Relaxed structures: Fm-3m Pt(100) on I-42m Cu2WS4(001)

4 cells of Pt(100) on 1 of Cu2WS4(001), with [01-1] along [100]; the film is strained by −3.0% and −3.0% in the plane and +4.4% along its normal. The learned potential PET-MAD placed the film on the substrate, for up to three pairs of terminations. DFT then relaxed up to 6 Å on each side of the interface, with the rest of the substrate held and the rest of the film rigid, and the same atoms of each slab alone.

The interface (Cu8Pt24S16W4), relaxed in r2SCAN+rVV10:
52
Lattice="5.3975 0 0 0 5.3975 0 0 0 43.2" pbc="T T F"
S 1.407 1.408 6.81
S 3.988 3.987 6.81
Cu 2.697 0 8.11
Cu 0 2.694 8.113
W 2.698 2.698 8.098
S 3.982 1.41 9.396
S 1.409 3.984 9.396
S 1.288 1.288 11.928
S 4.109 4.109 11.928
W 0 0 13.217
Cu 2.699 0 13.217
Cu 0 2.699 13.217
S 4.109 1.288 14.506
S 1.288 4.109 14.506
S 1.411 1.411 16.98
S 3.987 3.987 16.98
Cu 2.699 0 18.269
Cu 0 2.699 18.269
W 2.699 2.699 18.269
S 3.987 1.411 19.558
S 1.411 3.987 19.558
S 1.239 1.195 21.93
S 4.157 4.191 21.929
Cu 5.396 2.692 23.022
Cu 2.697 5.39 23.123
W 5.396 5.391 23.406
S 3.925 1.502 24.352
S 1.469 3.881 24.353
Pt 0.05 1.331 26.114
Pt 5.344 4.047 26.115
Pt 2.663 1.328 26.266
Pt 2.73 4.051 26.265
Pt 1.332 2.684 28.278
Pt 4.061 2.692 28.277
Pt 1.336 5.396 28.289
Pt 4.057 5.379 28.289
Pt 0.003 1.339 30.331
Pt 2.703 1.34 30.335
Pt 2.69 4.036 30.335
Pt 5.39 4.036 30.331
Pt 1.346 2.687 32.382
Pt 4.045 2.687 32.382
Pt 1.346 5.386 32.382
Pt 4.045 5.386 32.382
Pt 2.694 1.337 34.429
Pt 5.393 1.337 34.429
Pt 2.694 4.036 34.429
Pt 5.393 4.036 34.429
Pt 1.345 2.689 36.428
Pt 4.043 2.689 36.428
Pt 1.345 5.388 36.428
Pt 4.043 5.388 36.428

The strained slab of Fm-3m Pt(100) alone (Pt24), relaxed in r2SCAN+rVV10:
24
Lattice="5.3975 0 0 0 5.3975 0 0 0 24" pbc="T T F"
Pt 0 1.339 6.921
Pt 2.699 1.337 6.921
Pt 2.697 4.035 6.921
Pt 5.396 4.038 6.92
Pt 1.349 2.686 8.924
Pt 4.047 2.686 8.923
Pt 1.349 5.385 8.924
Pt 4.047 5.385 8.923
Pt 0 1.335 10.959
Pt 2.699 1.333 10.959
Pt 2.697 4.032 10.959
Pt 5.396 4.033 10.959
Pt 1.349 2.681 13.018
Pt 4.047 2.681 13.018
Pt 1.349 5.379 13.018
Pt 4.047 5.379 13.018
Pt 2.697 1.331 15.065
Pt 5.395 1.331 15.065
Pt 2.697 4.029 15.065
Pt 5.395 4.029 15.065
Pt 1.347 2.682 17.065
Pt 4.046 2.682 17.065
Pt 1.347 5.381 17.065
Pt 4.046 5.381 17.065
